Relaxed surfaces of CsK6Hf5Lu7O24 (P1)

Miller indices refer to the conventional cell with roughly a = 11.4 Å, b = 11.4 Å, c = 6.8 Å, alpha = 82.0°, beta = 106.2°, gamma = 120.0°. A slab's termination, or an adsorbate's site, needn't be the most stable one. Unless it was free, the lattice is the bulk crystal's, which may come from another functional.

A (001) slab (2 Cs, 10 Hf, 12 K, 14 Lu and 48 O atoms), relaxed in r2SCAN with the first 31 atoms held:
86
Lattice="11.359 0 0 -5.6722 9.8607 0 0 0 29.5534" pbc="T T F"
O 0.097 0.092 12.495
O 2.747 1.754 12.514
O 0.039 3.244 12.463
O 5.687 6.569 12.549
O 5.743 3.373 12.608
O 2.907 5.026 12.595
O 8.452 5.016 12.567
O -2.829 8.184 12.615
O 5.723 0.133 12.707
O 8.431 1.717 12.652
O -0.091 6.624 12.705
O 2.893 8.165 12.696
K 7.9 0.114 14.84
Cs 0.625 1.76 14.786
K 4.06 3.134 14.785
K 7.878 3.701 14.799
K 1.887 6.317 14.767
K 6.322 7.92 14.783
K -1.2 8.308 14.839
O 2.81 1.815 16.937
O 2.768 4.966 16.909
O 0.002 3.348 17.021
O 5.766 3.355 17.041
O -0.073 6.801 17.046
O -2.824 8.185 17.034
O 5.569 9.843 17.045
O 8.398 1.828 17.085
O 8.343 5.006 17.091
O 5.717 6.77 17.059
O 2.895 8.329 17.066
O -0.079 9.823 17.092
K -0.078 3.485 8.622
K 5.709 3.317 8.652
K -2.723 8.202 8.67
K 2.8 8.342 8.706
O 1.824 3.296 10.343
O 1.92 0.074 10.366
O -0.883 1.705 10.376
O 7.522 0.118 10.529
O 4.871 1.708 10.484
O 7.431 3.337 10.499
O 4.828 5.041 10.462
O -0.987 5.067 10.483
O -3.709 6.535 10.468
O 2.019 6.674 10.499
O -1.017 8.164 10.527
O 4.622 8.183 10.471
Hf 0.963 1.679 11.377
Lu 3.755 3.351 11.444
Lu -4.732 8.267 11.428
Lu -1.902 3.327 11.521
Lu 3.784 0.07 11.611
Lu 9.484 0.065 11.591
Hf 6.616 1.674 11.621
Lu 0.943 4.988 11.568
Hf 6.624 4.993 11.56
Hf -1.879 6.607 11.634
Hf 3.787 6.633 11.604
Lu 0.929 8.267 11.605
Lu 4.696 5.038 17.839
Lu 1.879 0.086 17.866
Lu -0.993 5.024 17.851
Hf 1.858 3.383 18.107
Lu -0.999 1.736 18.214
Lu 4.698 1.727 18.169
Hf 7.526 3.358 18.245
Hf -3.826 6.658 18.175
Lu 1.862 6.671 18.211
Hf -0.959 8.311 18.24
Hf 4.673 8.321 18.177
Lu 7.522 0.09 18.303
O 1.032 1.762 19.114
O 3.672 3.463 19.103
O 0.904 4.921 19.11
O 3.849 6.662 19.136
O -4.748 8.266 19.141
O 3.691 0.005 19.154
O 6.603 1.848 19.238
O -1.987 3.454 19.17
O 6.608 5.062 19.164
O -1.983 6.68 19.152
O 3.838 9.852 19.222
O 0.794 8.263 19.252
K 1.806 0.074 20.975
K 4.691 5.001 20.962
Cs -0.952 5.04 21.303

A (001) slab (2 Cs, 10 Hf, 12 K, 14 Lu and 48 O atoms), relaxed in r2SCAN with the first 31 atoms held:
86
Lattice="11.359 0 0 -5.6722 9.8607 0 0 0 29.5923" pbc="T T F"
O 0.039 3.244 12.448
O 0.097 0.092 12.48
O 2.747 1.754 12.499
O 5.687 6.569 12.534
O 8.431 1.717 12.637
O 5.743 3.373 12.592
O 2.907 5.026 12.58
O 8.452 5.016 12.552
O -2.829 8.184 12.599
O 5.723 0.133 12.692
O -0.091 6.624 12.69
O 2.893 8.165 12.68
K 7.9 0.114 14.825
Cs 0.625 1.76 14.771
K 4.06 3.134 14.77
K 7.878 3.701 14.784
K 1.887 6.317 14.752
K 6.322 7.92 14.767
K -1.2 8.308 14.823
O 2.81 1.815 16.922
O 2.768 4.966 16.894
O 0.002 3.348 17.006
O 5.766 3.355 17.026
O -0.073 6.801 17.031
O 5.717 6.77 17.044
O -2.824 8.185 17.019
O 5.569 9.843 17.03
O 8.398 1.828 17.07
O 8.343 5.006 17.076
O 2.895 8.329 17.05
O -0.079 9.823 17.077
K 3.777 6.699 8.546
K 3.052 1.616 8.555
K -1.888 6.537 8.567
O 1.932 0.136 10.329
O 1.903 3.255 10.305
O -0.883 1.665 10.398
O -3.7 6.504 10.445
O 7.5 0.136 10.528
O 4.813 1.669 10.474
O 7.442 3.338 10.505
O -1.012 5.123 10.476
O 4.789 5.106 10.454
O 2.059 6.632 10.474
O -1.032 8.119 10.509
O 4.651 8.134 10.453
Hf 0.935 1.692 11.345
Lu -4.706 8.278 11.296
Lu -1.891 3.315 11.392
Lu 3.803 3.355 11.424
Lu 0.953 4.956 11.404
Hf 6.627 4.973 11.443
Lu 0.943 8.263 11.449
Lu 9.476 0.054 11.451
Hf 6.625 1.678 11.534
Lu 3.795 0.052 11.59
Hf -1.873 6.6 11.713
Hf 3.806 6.642 11.689
Hf 1.868 3.385 17.888
Lu -0.967 5.025 17.986
Lu 1.849 6.635 18.049
Hf -3.826 6.696 18.016
Lu 1.872 0.087 18.088
Lu 7.503 0.077 18.086
Lu -0.977 1.732 18.101
Lu 4.691 1.717 18.121
Hf 7.5 3.377 18.11
Lu 4.701 5.024 18.08
Hf 4.71 8.311 18.093
Hf -0.959 8.308 18.227
O 3.766 0.012 19.144
O 0.989 1.829 19.09
O 3.623 3.401 19.087
O 0.973 4.904 19.087
O -1.997 6.69 19.133
O 3.787 6.732 19.143
O 6.579 8.219 19.096
O 6.664 1.826 19.237
O 6.678 5.06 19.157
O 0.858 8.272 19.244
O 9.311 3.404 19.261
O 3.767 9.845 19.286
K 8.467 1.706 20.973
K -2.964 5.413 20.982
K 2.739 7.98 20.98
Cs 2.029 3.11 21.289
